Relaxed structures from a DFT study of these cases:
- a 2-atom Au cluster on bare β-Mo2N(001)
- a single Au adatom on bare β-Mo2N(001)
- a 3-atom Au cluster on bare β-Mo2N(001)
- a 4-atom Au cluster on bare β-Mo2N(001)
- a 5-atom Au cluster on bare β-Mo2N(001)
- a 6-atom Au cluster on bare β-Mo2N(001)

They can include metastable forms and reference structures, such as a clean host or a free molecule. Learned potentials proposed many of the starting structures, and made any amorphous part.

A slab (Au4Mo64N32, net moment 0.2 μB), relaxed in r2SCAN+rVV10 with the first 48 atoms held:
100
Lattice="12.0144 0 0 0 12.0144 0 0 0 24.9" pbc="T T F"
Mo 3.004 0 2
Mo 9.011 0 2
Mo 0 3.004 2
Mo 6.007 3.004 2
Mo 3.004 6.007 2
Mo 9.011 6.007 2
Mo 0 9.011 2
Mo 6.007 9.011 2
N 4.505 1.502 2.11
N 10.513 1.502 2.11
N 1.502 4.505 2.11
N 7.509 4.505 2.11
N 4.505 7.509 2.11
N 10.513 7.509 2.11
N 1.502 10.513 2.11
N 7.509 10.513 2.11
Mo 0 0 2.221
Mo 6.007 0 2.221
Mo 3.004 3.004 2.221
Mo 9.011 3.004 2.221
Mo 0 6.007 2.221
Mo 6.007 6.007 2.221
Mo 3.004 9.011 2.221
Mo 9.011 9.011 2.221
Mo 1.502 1.502 3.975
Mo 7.509 1.502 3.975
Mo 4.505 4.505 3.975
Mo 10.513 4.505 3.975
Mo 1.502 7.509 3.975
Mo 7.509 7.509 3.975
Mo 4.505 10.513 3.975
Mo 10.513 10.513 3.975
N 3.004 0 4.085
N 9.011 0 4.085
N 0 3.004 4.085
N 6.007 3.004 4.085
N 3.004 6.007 4.085
N 9.011 6.007 4.085
N 0 9.011 4.085
N 6.007 9.011 4.085
Mo 4.505 1.502 4.196
Mo 10.513 1.502 4.196
Mo 1.502 4.505 4.196
Mo 7.509 4.505 4.196
Mo 4.505 7.509 4.196
Mo 10.513 7.509 4.196
Mo 1.502 10.513 4.196
Mo 7.509 10.513 4.196
Mo 3.005 3.008 5.927
N 1.509 1.509 6.077
N 7.511 1.5 6.081
N 4.498 4.503 6.07
N 10.508 4.511 6.086
N 1.492 7.514 6.071
N 7.503 7.498 6.084
N 4.511 10.505 6.079
N 10.52 10.517 6.084
Mo 0.015 0.014 6.206
Mo 9.01 3.002 6.167
Mo 5.997 5.978 6.207
Mo 12.001 6.01 6.189
Mo 3.003 9.015 6.166
Mo 9.014 9.004 6.173
Mo 6.019 12.001 6.184
Mo 6.029 3.029 6.279
Mo 11.988 2.981 6.279
Mo 3.005 6.015 6.284
Mo 9.013 6.011 6.308
Mo 6.007 9.008 6.298
Mo 12.003 8.996 6.307
Mo 2.974 11.982 6.265
Mo 9.005 12.012 6.307
N 2.998 3.004 7.93
Mo 4.499 1.515 7.95
Mo 10.543 1.552 8.019
Mo 1.529 4.486 7.956
Mo 7.487 4.463 8.02
Mo 4.499 7.513 7.959
Mo 10.511 7.51 7.968
Mo 1.561 10.543 8.012
Mo 7.518 10.509 7.962
Mo 1.404 1.396 8.093
Mo 7.439 1.533 8.086
Mo 10.566 4.475 8.096
Mo 4.563 4.582 8.082
Mo 1.502 7.467 8.057
Mo 7.516 7.521 8.067
Mo 10.47 10.487 8.065
Mo 4.449 10.552 8.088
N 9.004 2.998 8.29
N 3.003 8.968 8.312
N 6.037 11.963 8.32
N 11.998 6.03 8.352
N 6.039 6.066 8.382
N 9.004 8.992 8.384
N 11.933 11.925 8.353
Au 3.008 0.111 9.939
Au 0.253 3.012 9.963
Au 5.727 2.974 9.967
Au 2.989 2.804 10.556

A slab (Au4Mo64N32), relaxed in RPBE with the first 48 atoms held:
100
Lattice="12.0144 0 0 0 12.0144 0 0 0 24.9" pbc="T T F"
Mo 3.004 0 2
Mo 9.011 0 2
Mo 0 3.004 2
Mo 6.007 3.004 2
Mo 3.004 6.007 2
Mo 9.011 6.007 2
Mo 0 9.011 2
Mo 6.007 9.011 2
N 4.505 1.502 2.11
N 10.513 1.502 2.11
N 1.502 4.505 2.11
N 7.509 4.505 2.11
N 4.505 7.509 2.11
N 10.513 7.509 2.11
N 1.502 10.513 2.11
N 7.509 10.513 2.11
Mo 0 0 2.221
Mo 6.007 0 2.221
Mo 3.004 3.004 2.221
Mo 9.011 3.004 2.221
Mo 0 6.007 2.221
Mo 6.007 6.007 2.221
Mo 3.004 9.011 2.221
Mo 9.011 9.011 2.221
Mo 1.502 1.502 3.975
Mo 7.509 1.502 3.975
Mo 4.505 4.505 3.975
Mo 10.513 4.505 3.975
Mo 1.502 7.509 3.975
Mo 7.509 7.509 3.975
Mo 4.505 10.513 3.975
Mo 10.513 10.513 3.975
N 3.004 0 4.085
N 9.011 0 4.085
N 0 3.004 4.085
N 6.007 3.004 4.085
N 3.004 6.007 4.085
N 9.011 6.007 4.085
N 0 9.011 4.085
N 6.007 9.011 4.085
Mo 4.505 1.502 4.196
Mo 10.513 1.502 4.196
Mo 1.502 4.505 4.196
Mo 7.509 4.505 4.196
Mo 4.505 7.509 4.196
Mo 10.513 7.509 4.196
Mo 1.502 10.513 4.196
Mo 7.509 10.513 4.196
N 1.501 1.502 6.116
N 7.511 1.502 6.133
Mo 3.008 3.005 6.073
N 4.508 4.509 6.11
N 10.508 4.51 6.138
N 1.495 7.513 6.119
N 7.507 7.502 6.133
N 4.511 10.508 6.132
N 10.517 10.516 6.134
Mo 3.004 9.016 6.242
Mo 9.013 9.007 6.245
Mo 0.013 0.013 6.272
Mo 6.017 3.011 6.334
Mo 9.011 3.004 6.259
Mo 12.003 2.997 6.335
Mo 3.003 6.012 6.338
Mo 6.001 5.984 6.267
Mo 12.008 6.003 6.257
Mo 2.99 11.996 6.321
Mo 6.005 12.012 6.262
Mo 9.007 -0.001 6.361
Mo 9.015 6.012 6.359
Mo 6.006 9.005 6.351
Mo 12.002 8.998 6.354
Mo 4.504 1.51 8.086
Mo 10.542 1.54 8.113
N 2.994 3.019 8.114
Mo 1.499 4.491 8.066
Mo 7.479 4.473 8.112
Mo 4.562 4.553 8.148
Mo 1.503 7.487 8.128
Mo 4.504 7.512 8.052
Mo 7.521 7.523 8.14
Mo 10.512 7.509 8.063
Mo 1.549 10.538 8.106
Mo 7.516 10.512 8.059
Mo 10.477 10.49 8.139
Mo 1.438 1.429 8.167
Mo 7.461 1.536 8.164
Mo 10.559 4.475 8.174
Mo 4.449 10.541 8.169
N 9.006 3.005 8.414
N 3.006 8.966 8.426
N 11.955 11.949 8.438
N 6.038 11.969 8.426
N 12.001 6.039 8.457
N 6.029 6.06 8.472
N 9.009 8.998 8.494
Au 2.977 0.044 10.109
Au 0.247 2.995 10.153
Au 5.756 3.001 10.153
Au 3.014 2.723 10.924

A slab (Au4Mo64N32, net moment 0.2 μB), relaxed in r2SCAN+rVV10 with the first 48 atoms held:
100
Lattice="12.0144 0 0 0 12.0144 0 0 0 24.9" pbc="T T F"
Mo 3.004 0 2
Mo 9.011 0 2
Mo 0 3.004 2
Mo 6.007 3.004 2
Mo 3.004 6.007 2
Mo 9.011 6.007 2
Mo 0 9.011 2
Mo 6.007 9.011 2
N 4.505 1.502 2.11
N 10.513 1.502 2.11
N 1.502 4.505 2.11
N 7.509 4.505 2.11
N 4.505 7.509 2.11
N 10.513 7.509 2.11
N 1.502 10.513 2.11
N 7.509 10.513 2.11
Mo 0 0 2.221
Mo 6.007 0 2.221
Mo 3.004 3.004 2.221
Mo 9.011 3.004 2.221
Mo 0 6.007 2.221
Mo 6.007 6.007 2.221
Mo 3.004 9.011 2.221
Mo 9.011 9.011 2.221
Mo 1.502 1.502 3.975
Mo 7.509 1.502 3.975
Mo 4.505 4.505 3.975
Mo 10.513 4.505 3.975
Mo 1.502 7.509 3.975
Mo 7.509 7.509 3.975
Mo 4.505 10.513 3.975
Mo 10.513 10.513 3.975
N 3.004 0 4.085
N 9.011 0 4.085
N 0 3.004 4.085
N 6.007 3.004 4.085
N 3.004 6.007 4.085
N 9.011 6.007 4.085
N 0 9.011 4.085
N 6.007 9.011 4.085
Mo 4.505 1.502 4.196
Mo 10.513 1.502 4.196
Mo 1.502 4.505 4.196
Mo 7.509 4.505 4.196
Mo 4.505 7.509 4.196
Mo 10.513 7.509 4.196
Mo 1.502 10.513 4.196
Mo 7.509 10.513 4.196
N 1.501 1.501 6.082
N 7.512 1.5 6.077
N 4.505 4.507 6.068
N 10.512 4.504 6.082
N 1.503 7.508 6.067
N 7.505 7.506 6.069
N 4.502 10.509 6.069
N 10.511 10.515 6.077
Mo 6.01 0.003 6.157
Mo 12.007 0.012 6.183
Mo 3.002 3.002 6.155
Mo 9.022 2.996 6.184
Mo 6.009 6.005 6.178
Mo 12.013 6.005 6.155
Mo 3.001 9.012 6.178
Mo 9.014 9.013 6.157
Mo 6.013 3.007 6.296
Mo 12.005 2.994 6.285
Mo 3.045 6.048 6.281
Mo 9.003 5.997 6.3
Mo 0.004 9.017 6.296
Mo 5.973 8.977 6.285
Mo 2.993 12.006 6.301
Mo 9.009 12.012 6.295
Mo 4.503 1.501 7.95
Mo 1.511 4.514 7.979
Mo 7.516 4.503 7.969
Mo 4.503 7.507 7.972
Mo 10.512 7.506 7.95
Mo 1.5 10.519 7.97
Mo 7.503 10.506 7.981
Mo 7.495 1.47 8.078
Mo 10.492 1.481 8.091
Mo 1.473 1.552 8.084
Mo 4.517 4.517 8.054
Mo 10.563 4.476 8.084
Mo 1.513 7.52 8.054
Mo 7.5 7.5 8.054
Mo 4.496 10.504 8.054
Mo 10.481 10.499 8.078
N 3.045 3.005 8.3
N 8.976 3.029 8.307
N 0.002 6.049 8.3
N 9.002 8.97 8.311
N 0.025 11.979 8.307
N 5.967 12.005 8.311
N 6.001 6.015 8.369
N 3.011 9.005 8.369
Au 8.861 11.865 9.904
Au 0.264 3.268 9.967
Au 10.531 1.52 10.977
Au 0.032 3.045 12.552

A slab (Au4Mo64N32), relaxed in RPBE with the first 48 atoms held:
100
Lattice="12.0144 0 0 0 12.0144 0 0 0 24.9" pbc="T T F"
Mo 3.004 0 2
Mo 9.011 0 2
Mo 0 3.004 2
Mo 6.007 3.004 2
Mo 3.004 6.007 2
Mo 9.011 6.007 2
Mo 0 9.011 2
Mo 6.007 9.011 2
N 4.505 1.502 2.11
N 10.513 1.502 2.11
N 1.502 4.505 2.11
N 7.509 4.505 2.11
N 4.505 7.509 2.11
N 10.513 7.509 2.11
N 1.502 10.513 2.11
N 7.509 10.513 2.11
Mo 0 0 2.221
Mo 6.007 0 2.221
Mo 3.004 3.004 2.221
Mo 9.011 3.004 2.221
Mo 0 6.007 2.221
Mo 6.007 6.007 2.221
Mo 3.004 9.011 2.221
Mo 9.011 9.011 2.221
Mo 1.502 1.502 3.975
Mo 7.509 1.502 3.975
Mo 4.505 4.505 3.975
Mo 10.513 4.505 3.975
Mo 1.502 7.509 3.975
Mo 7.509 7.509 3.975
Mo 4.505 10.513 3.975
Mo 10.513 10.513 3.975
N 3.004 0 4.085
N 9.011 0 4.085
N 0 3.004 4.085
N 6.007 3.004 4.085
N 3.004 6.007 4.085
N 9.011 6.007 4.085
N 0 9.011 4.085
N 6.007 9.011 4.085
Mo 4.505 1.502 4.196
Mo 10.513 1.502 4.196
Mo 1.502 4.505 4.196
Mo 7.509 4.505 4.196
Mo 4.505 7.509 4.196
Mo 10.513 7.509 4.196
Mo 1.502 10.513 4.196
Mo 7.509 10.513 4.196
N 1.503 1.501 6.133
N 7.512 1.503 6.129
N 4.505 4.508 6.124
N 10.512 4.506 6.135
N 1.504 7.508 6.124
N 7.508 7.512 6.124
N 4.508 10.512 6.125
N 10.514 10.515 6.129
Mo 6.017 0 6.246
Mo 2.996 3.007 6.246
Mo 0.002 5.999 6.247
Mo 6.005 6.009 6.247
Mo 3.005 9.009 6.247
Mo 9.011 9.021 6.246
Mo 12.004 0.013 6.259
Mo 0.006 3.009 6.33
Mo 9.024 2.994 6.261
Mo 3.028 6.031 6.343
Mo 5.987 8.991 6.345
Mo 8.998 12.001 6.339
Mo 6.009 3.006 6.354
Mo 9.007 6.007 6.353
Mo 0.002 9.013 6.354
Mo 3.002 12.01 6.354
Mo 4.505 1.502 8.054
Mo 1.473 4.477 8.106
Mo 4.517 4.516 8.134
Mo 7.508 4.51 8.061
Mo 1.512 7.52 8.134
Mo 4.503 7.507 8.063
Mo 7.5 7.5 8.134
Mo 10.511 7.508 8.055
Mo 1.506 10.51 8.061
Mo 4.496 10.504 8.135
Mo 7.529 10.534 8.093
Mo 7.514 1.456 8.158
Mo 10.513 1.501 8.167
Mo 1.478 1.556 8.16
Mo 10.569 4.479 8.162
Mo 10.468 10.518 8.158
N 3.045 3.008 8.432
N 8.974 3.037 8.411
N 0.003 6.049 8.433
N 9.001 8.975 8.443
N 0.035 11.978 8.407
N 5.97 12.005 8.444
N 5.998 6.017 8.481
N 3.013 9.001 8.481
Au 0.115 3.114 10.148
Au 9.007 12.009 10.114
Au 10.577 1.43 11.685
Au 0.349 3.12 12.821

A slab (Au5Mo64N32), relaxed in PBEsol with the first 48 atoms held:
101
Lattice="12.0144 0 0 0 12.0144 0 0 0 24.9" pbc="T T F"
Mo 3.004 0 2
Mo 9.011 0 2
Mo 0 3.004 2
Mo 6.007 3.004 2
Mo 3.004 6.007 2
Mo 9.011 6.007 2
Mo 0 9.011 2
Mo 6.007 9.011 2
N 4.505 1.502 2.11
N 10.513 1.502 2.11
N 1.502 4.505 2.11
N 7.509 4.505 2.11
N 4.505 7.509 2.11
N 10.513 7.509 2.11
N 1.502 10.513 2.11
N 7.509 10.513 2.11
Mo 0 0 2.221
Mo 6.007 0 2.221
Mo 3.004 3.004 2.221
Mo 9.011 3.004 2.221
Mo 0 6.007 2.221
Mo 6.007 6.007 2.221
Mo 3.004 9.011 2.221
Mo 9.011 9.011 2.221
Mo 1.502 1.502 3.975
Mo 7.509 1.502 3.975
Mo 4.505 4.505 3.975
Mo 10.513 4.505 3.975
Mo 1.502 7.509 3.975
Mo 7.509 7.509 3.975
Mo 4.505 10.513 3.975
Mo 10.513 10.513 3.975
N 3.004 0 4.085
N 9.011 0 4.085
N 0 3.004 4.085
N 6.007 3.004 4.085
N 3.004 6.007 4.085
N 9.011 6.007 4.085
N 0 9.011 4.085
N 6.007 9.011 4.085
Mo 4.505 1.502 4.196
Mo 10.513 1.502 4.196
Mo 1.502 4.505 4.196
Mo 7.509 4.505 4.196
Mo 4.505 7.509 4.196
Mo 10.513 7.509 4.196
Mo 1.502 10.513 4.196
Mo 7.509 10.513 4.196
Mo 9.011 3.004 5.925
N 1.509 1.495 6.066
N 7.51 1.502 6.052
N 4.499 4.513 6.066
N 10.512 4.505 6.052
N 1.498 7.505 6.064
N 7.502 7.516 6.066
N 4.509 10.516 6.064
N 10.52 10.506 6.066
Mo 6.018 0.011 6.18
Mo 0.029 3.028 6.235
Mo 3.003 3.004 6.157
Mo 5.978 2.979 6.236
Mo 5.991 6.024 6.159
Mo 9.035 6.036 6.235
Mo 12.004 5.996 6.181
Mo 3.004 9.011 6.151
Mo 9.011 9.011 6.156
Mo 0.016 11.998 6.16
Mo 8.987 11.985 6.235
Mo 3.009 6.013 6.272
Mo 0.006 9.017 6.271
Mo 6.002 9.005 6.271
Mo 2.998 12.009 6.272
Mo 10.508 1.507 7.939
N 9.011 3.004 7.91
Mo 7.513 4.501 7.939
Mo 4.499 7.515 7.948
Mo 1.508 10.506 7.946
Mo 4.54 1.552 7.995
Mo 1.466 4.455 7.996
Mo 1.521 7.528 8.03
Mo 10.462 7.474 7.995
Mo 4.486 10.493 8.03
Mo 7.56 10.548 7.995
Mo 7.43 1.422 8.056
Mo 1.45 1.545 8.057
Mo 4.556 4.461 8.057
Mo 10.592 4.584 8.055
Mo 7.553 7.457 8.057
Mo 10.469 10.564 8.057
N 3.003 3.003 8.269
N 5.965 6.049 8.277
N 0.061 6.069 8.309
N 3.003 9.011 8.338
N 9.011 9.011 8.269
N 0.042 11.973 8.278
N 5.945 11.953 8.309
Au 9.041 0.252 9.903
Au 6.26 3.034 9.903
Au 11.763 2.974 9.903
Au 8.98 5.755 9.902
Au 9.011 3.003 10.494

A slab (Au5Mo64N32, net moment 0.1 μB), relaxed in r2SCAN+rVV10 with the first 48 atoms held:
101
Lattice="12.0144 0 0 0 12.0144 0 0 0 24.9" pbc="T T F"
Mo 3.004 0 2
Mo 9.011 0 2
Mo 0 3.004 2
Mo 6.007 3.004 2
Mo 3.004 6.007 2
Mo 9.011 6.007 2
Mo 0 9.011 2
Mo 6.007 9.011 2
N 4.505 1.502 2.11
N 10.513 1.502 2.11
N 1.502 4.505 2.11
N 7.509 4.505 2.11
N 4.505 7.509 2.11
N 10.513 7.509 2.11
N 1.502 10.513 2.11
N 7.509 10.513 2.11
Mo 0 0 2.221
Mo 6.007 0 2.221
Mo 3.004 3.004 2.221
Mo 9.011 3.004 2.221
Mo 0 6.007 2.221
Mo 6.007 6.007 2.221
Mo 3.004 9.011 2.221
Mo 9.011 9.011 2.221
Mo 1.502 1.502 3.975
Mo 7.509 1.502 3.975
Mo 4.505 4.505 3.975
Mo 10.513 4.505 3.975
Mo 1.502 7.509 3.975
Mo 7.509 7.509 3.975
Mo 4.505 10.513 3.975
Mo 10.513 10.513 3.975
N 3.004 0 4.085
N 9.011 0 4.085
N 0 3.004 4.085
N 6.007 3.004 4.085
N 3.004 6.007 4.085
N 9.011 6.007 4.085
N 0 9.011 4.085
N 6.007 9.011 4.085
Mo 4.505 1.502 4.196
Mo 10.513 1.502 4.196
Mo 1.502 4.505 4.196
Mo 7.509 4.505 4.196
Mo 4.505 7.509 4.196
Mo 10.513 7.509 4.196
Mo 1.502 10.513 4.196
Mo 7.509 10.513 4.196
Mo 9.01 3.002 5.919
N 1.507 1.491 6.078
N 7.514 1.507 6.075
N 4.496 4.512 6.079
N 10.504 4.497 6.076
N 1.492 7.499 6.084
N 7.498 7.515 6.078
N 4.512 10.519 6.085
N 10.519 10.503 6.079
Mo 6.023 0.015 6.209
Mo 3.003 3.003 6.168
Mo 5.987 6.026 6.179
Mo 11.998 5.991 6.208
Mo 3.004 9.011 6.171
Mo 9.01 9.01 6.167
Mo 0.019 11.995 6.18
Mo 0.032 3.033 6.265
Mo 5.971 2.97 6.265
Mo 3.01 6.013 6.306
Mo 9.04 6.039 6.265
Mo 0.006 9.017 6.306
Mo 5.999 9.002 6.306
Mo 2.995 12.007 6.307
Mo 8.977 11.978 6.265
Mo 10.508 1.506 7.947
N 9.01 3.003 7.92
Mo 7.513 4.501 7.947
Mo 4.546 1.558 8.016
Mo 1.46 4.449 8.017
Mo 4.501 7.513 7.969
Mo 10.456 7.468 8.016
Mo 1.506 10.508 7.968
Mo 7.565 10.553 8.017
Mo 7.404 1.397 8.09
Mo 1.43 1.558 8.084
Mo 4.578 4.45 8.084
Mo 10.619 4.611 8.09
Mo 7.566 7.437 8.084
Mo 1.533 7.54 8.064
Mo 4.475 10.482 8.064
Mo 10.458 10.585 8.084
N 3.004 3.004 8.295
N 5.965 6.051 8.32
N 9.011 9.011 8.295
N 0.044 11.972 8.32
N 0.087 6.095 8.364
N 3.004 9.011 8.391
N 5.92 11.928 8.364
Au 9.043 0.284 9.968
Au 6.291 3.035 9.968
Au 11.732 2.972 9.968
Au 8.979 5.724 9.967
Au 9.012 3.005 10.632

A slab (Au5Mo64N32), relaxed in RPBE with the first 48 atoms held:
101
Lattice="12.0144 0 0 0 12.0144 0 0 0 24.9" pbc="T T F"
Mo 3.004 0 2
Mo 9.011 0 2
Mo 0 3.004 2
Mo 6.007 3.004 2
Mo 3.004 6.007 2
Mo 9.011 6.007 2
Mo 0 9.011 2
Mo 6.007 9.011 2
N 4.505 1.502 2.11
N 10.513 1.502 2.11
N 1.502 4.505 2.11
N 7.509 4.505 2.11
N 4.505 7.509 2.11
N 10.513 7.509 2.11
N 1.502 10.513 2.11
N 7.509 10.513 2.11
Mo 0 0 2.221
Mo 6.007 0 2.221
Mo 3.004 3.004 2.221
Mo 9.011 3.004 2.221
Mo 0 6.007 2.221
Mo 6.007 6.007 2.221
Mo 3.004 9.011 2.221
Mo 9.011 9.011 2.221
Mo 1.502 1.502 3.975
Mo 7.509 1.502 3.975
Mo 4.505 4.505 3.975
Mo 10.513 4.505 3.975
Mo 1.502 7.509 3.975
Mo 7.509 7.509 3.975
Mo 4.505 10.513 3.975
Mo 10.513 10.513 3.975
N 3.004 0 4.085
N 9.011 0 4.085
N 0 3.004 4.085
N 6.007 3.004 4.085
N 3.004 6.007 4.085
N 9.011 6.007 4.085
N 0 9.011 4.085
N 6.007 9.011 4.085
Mo 4.505 1.502 4.196
Mo 10.513 1.502 4.196
Mo 1.502 4.505 4.196
Mo 7.509 4.505 4.196
Mo 4.505 7.509 4.196
Mo 10.513 7.509 4.196
Mo 1.502 10.513 4.196
Mo 7.509 10.513 4.196
Mo 9.011 3.004 6.047
N 1.508 1.496 6.13
N 7.508 1.501 6.112
N 4.499 4.511 6.13
N 10.513 4.506 6.112
N 1.497 7.504 6.133
N 7.503 7.515 6.13
N 4.511 10.518 6.133
N 10.519 10.506 6.13
Mo 3.004 9.011 6.24
Mo 6.022 0.015 6.274
Mo 0.021 3.018 6.32
Mo 3.004 3.004 6.252
Mo 5.987 2.989 6.32
Mo 6.001 6.014 6.254
Mo 9.025 6.028 6.32
Mo 12 5.992 6.274
Mo 9.011 9.011 6.252
Mo 0.006 12.008 6.254
Mo 8.996 11.994 6.32
Mo 3.007 6.012 6.356
Mo 0.005 9.014 6.356
Mo 6.003 9.007 6.356
Mo 3 12.01 6.356
Mo 4.54 1.546 8.108
Mo 10.514 1.5 8.075
N 9.011 3.004 8.073
Mo 1.468 4.462 8.108
Mo 7.507 4.507 8.075
Mo 1.529 7.536 8.137
Mo 4.501 7.514 8.061
Mo 10.469 7.475 8.108
Mo 1.506 10.508 8.061
Mo 4.479 10.486 8.137
Mo 7.553 10.547 8.108
Mo 7.435 1.428 8.161
Mo 1.453 1.548 8.161
Mo 4.554 4.459 8.161
Mo 10.586 4.579 8.161
Mo 7.555 7.46 8.161
Mo 10.466 10.562 8.161
N 3.004 3.004 8.415
N 0.066 6.073 8.448
N 5.964 6.051 8.425
N 9.011 9.011 8.415
N 5.941 11.948 8.448
N 0.044 11.971 8.425
N 3.004 9.011 8.5
Au 9.017 0.24 10.139
Au 6.247 3.01 10.139
Au 11.775 2.997 10.139
Au 9.004 5.768 10.139
Au 9.012 3.004 10.927

A slab (Au6Mo64N32), relaxed in PBEsol with the first 48 atoms held:
102
Lattice="12.0144 0 0 0 12.0144 0 0 0 24.9" pbc="T T F"
Mo 3.004 0 2
Mo 9.011 0 2
Mo 0 3.004 2
Mo 6.007 3.004 2
Mo 3.004 6.007 2
Mo 9.011 6.007 2
Mo 0 9.011 2
Mo 6.007 9.011 2
N 4.505 1.502 2.11
N 10.513 1.502 2.11
N 1.502 4.505 2.11
N 7.509 4.505 2.11
N 4.505 7.509 2.11
N 10.513 7.509 2.11
N 1.502 10.513 2.11
N 7.509 10.513 2.11
Mo 0 0 2.221
Mo 6.007 0 2.221
Mo 3.004 3.004 2.221
Mo 9.011 3.004 2.221
Mo 0 6.007 2.221
Mo 6.007 6.007 2.221
Mo 3.004 9.011 2.221
Mo 9.011 9.011 2.221
Mo 1.502 1.502 3.975
Mo 7.509 1.502 3.975
Mo 4.505 4.505 3.975
Mo 10.513 4.505 3.975
Mo 1.502 7.509 3.975
Mo 7.509 7.509 3.975
Mo 4.505 10.513 3.975
Mo 10.513 10.513 3.975
N 3.004 0 4.085
N 9.011 0 4.085
N 0 3.004 4.085
N 6.007 3.004 4.085
N 3.004 6.007 4.085
N 9.011 6.007 4.085
N 0 9.011 4.085
N 6.007 9.011 4.085
Mo 4.505 1.502 4.196
Mo 10.513 1.502 4.196
Mo 1.502 4.505 4.196
Mo 7.509 4.505 4.196
Mo 4.505 7.509 4.196
Mo 10.513 7.509 4.196
Mo 1.502 10.513 4.196
Mo 7.509 10.513 4.196
N 1.503 1.494 6.054
N 7.51 1.503 6.059
Mo 3.001 3.007 6.113
Mo 9.005 3.01 6.077
N 4.506 4.511 6.055
N 10.511 4.504 6.059
N 1.504 7.506 6.051
N 7.502 7.509 6.055
Mo 3.003 9.011 6.15
Mo 9.008 9.013 6.113
N 4.508 10.511 6.051
N 10.52 10.511 6.054
Mo 6.021 0.009 6.151
Mo 0.008 3.007 6.245
Mo 6.007 3.005 6.246
Mo 6.004 6.011 6.172
Mo 9.01 6.008 6.246
Mo 12.006 5.994 6.151
Mo 0.037 9.039 6.248
Mo 0.006 12.009 6.162
Mo 2.976 11.978 6.248
Mo 9.008 12.007 6.245
Mo 3.03 6.031 6.253
Mo 5.983 8.985 6.253
Mo 1.489 1.524 8.042
Mo 4.502 1.512 7.957
Mo 1.494 4.48 7.965
Mo 4.536 4.471 8.045
Mo 1.517 7.515 8.018
Mo 4.5 7.514 7.955
Mo 7.544 7.479 8.045
Mo 10.502 7.513 7.957
Mo 1.502 10.511 7.955
Mo 4.5 10.498 8.017
Mo 7.534 10.521 7.965
Mo 10.491 10.526 8.042
Mo 7.451 1.436 8.067
Mo 10.494 1.52 8.056
N 8.992 3.022 8.095
Mo 7.505 4.509 8.062
Mo 10.579 4.564 8.067
N 3.005 3.004 8.209
N 9.011 9.01 8.208
N 0.052 6.055 8.266
N 5.962 6.053 8.288
N 3.002 9.012 8.322
N 0.036 11.979 8.275
N 5.96 11.963 8.265
Au 5.888 2.865 9.862
Au 0.08 3.069 9.861
Au 9.149 6.127 9.862
Au 8.945 11.934 9.861
Au 9.719 2.295 10.725
Au 7.841 4.173 10.988

A slab (Au6Mo64N32), relaxed in PBEsol with the first 48 atoms held:
102
Lattice="12.0144 0 0 0 12.0144 0 0 0 24.9" pbc="T T F"
Mo 3.004 0 2
Mo 9.011 0 2
Mo 0 3.004 2
Mo 6.007 3.004 2
Mo 3.004 6.007 2
Mo 9.011 6.007 2
Mo 0 9.011 2
Mo 6.007 9.011 2
N 4.505 1.502 2.11
N 10.513 1.502 2.11
N 1.502 4.505 2.11
N 7.509 4.505 2.11
N 4.505 7.509 2.11
N 10.513 7.509 2.11
N 1.502 10.513 2.11
N 7.509 10.513 2.11
Mo 0 0 2.221
Mo 6.007 0 2.221
Mo 3.004 3.004 2.221
Mo 9.011 3.004 2.221
Mo 0 6.007 2.221
Mo 6.007 6.007 2.221
Mo 3.004 9.011 2.221
Mo 9.011 9.011 2.221
Mo 1.502 1.502 3.975
Mo 7.509 1.502 3.975
Mo 4.505 4.505 3.975
Mo 10.513 4.505 3.975
Mo 1.502 7.509 3.975
Mo 7.509 7.509 3.975
Mo 4.505 10.513 3.975
Mo 10.513 10.513 3.975
N 3.004 0 4.085
N 9.011 0 4.085
N 0 3.004 4.085
N 6.007 3.004 4.085
N 3.004 6.007 4.085
N 9.011 6.007 4.085
N 0 9.011 4.085
N 6.007 9.011 4.085
Mo 4.505 1.502 4.196
Mo 10.513 1.502 4.196
Mo 1.502 4.505 4.196
Mo 7.509 4.505 4.196
Mo 4.505 7.509 4.196
Mo 10.513 7.509 4.196
Mo 1.502 10.513 4.196
Mo 7.509 10.513 4.196
Mo 0 0 6.049
N 7.505 1.507 6.048
N 1.507 7.505 6.048
Mo 6.008 0 6.124
N 1.502 1.502 6.062
Mo 9.006 3.009 6.142
N 4.503 4.503 6.053
N 10.507 4.508 6.051
Mo -0.001 6.008 6.124
Mo 6.009 6.009 6.15
N 7.516 7.516 6.055
Mo 3.009 9.006 6.143
N 4.508 10.507 6.051
N 10.516 10.516 6.074
Mo 2.982 2.982 6.171
Mo 6.007 3.025 6.245
Mo 3.025 6.007 6.245
Mo 9.032 9.032 6.181
Mo 3.011 0.004 6.251
Mo 0.004 3.011 6.251
Mo 8.998 6.011 6.252
Mo 6.011 8.998 6.252
Mo 12.01 9.004 6.256
Mo 9.004 12.01 6.256
Mo 7.502 4.515 7.933
Mo 4.515 7.502 7.933
Mo 4.492 1.472 7.974
Mo 7.502 1.505 8.039
Mo 10.507 1.508 7.987
Mo 1.472 4.491 7.974
Mo 4.513 4.513 8.019
Mo 10.525 4.499 8.044
Mo 1.505 7.502 8.039
Mo 7.493 7.493 8.021
Mo 10.546 7.525 7.975
Mo 1.507 10.507 7.987
Mo 4.499 10.525 8.044
Mo 7.524 10.546 7.975
Mo 1.529 1.529 8.099
Mo 10.456 10.456 8.112
N 11.997 11.997 8.071
N 6.009 0.001 8.22
N 0.001 6.009 8.22
N 3.039 3.039 8.286
N 8.968 3.051 8.253
N 6.002 6.002 8.329
N 3.051 8.968 8.253
N 8.955 8.955 8.299
Au 8.922 0.102 9.846
Au 0.102 8.922 9.846
Au 11.976 3.073 9.855
Au 3.073 11.976 9.855
Au 0.721 0.721 10.775
Au 10.86 10.86 11.054
